Relaxed crystal structures

Ni3Sn2Sb (Cmcm), relaxed in r2SCAN:
{"group": "Cmcm", "cell": {"a": 11.849, "b": 6.829, "c": 5.044}, "sites": [["Ni", "4a", 0, 0, 0], ["Ni", "8e", 0.3382, 0, 0], ["Sn", "8g", 0.1698, 0.1637, 0.25], ["Sb", "4c", 0, 0.6731, 0.25]]}

Er3SbTe2 (Immm), relaxed in r2SCAN:
{"group": "Immm", "cell": {"a": 4.315, "b": 6.093, "c": 12.991}, "sites": [["Er", "2a", 0, 0, 0], ["Er", "4i", 0, 0, 0.3417], ["Sb", "2d", 0.5, 0, 0.5], ["Te", "4j", 0.5, 0, 0.1693]]}

Hf3Ga2Sb (Pbcm), relaxed in r2SCAN:
{"group": "Pbcm", "cell": {"a": 9.315, "b": 8.69, "c": 5.647}, "sites": [["Hf", "4c", 0.118, 0.25, 0], ["Hf", "4d", 0.1976, 0.619, 0.25], ["Hf", "4d", 0.3906, 0.0297, 0.25], ["Ga", "4c", 0.5725, 0.25, 0], ["Ga", "4d", 0.3554, 0.3566, 0.25], ["Sb", "4d", 0.0873, 0.9474, 0.25]]}

Hf3Ga2Sb (Cmcm), relaxed in r2SCAN:
{"group": "Cmcm", "cell": {"a": 11.689, "b": 10.621, "c": 3.865}, "sites": [["Hf", "4c", 0, 0.1189, 0.25], ["Hf", "8g", 0.3256, 0.1568, 0.25], ["Sb", "4c", 0, 0.3838, 0.25], ["Ga", "8g", 0.3299, 0.4208, 0.25]]}

Ni3Bi2Sb (Cmcm), relaxed in r2SCAN:
{"group": "Cmcm", "cell": {"a": 12.153, "b": 7.018, "c": 5.219}, "sites": [["Ni", "4a", 0, 0, 0], ["Ni", "8e", 0.3439, 0, 0], ["Bi", "8g", 0.1688, 0.1651, 0.25], ["Sb", "4c", 0, 0.6715, 0.25]]}
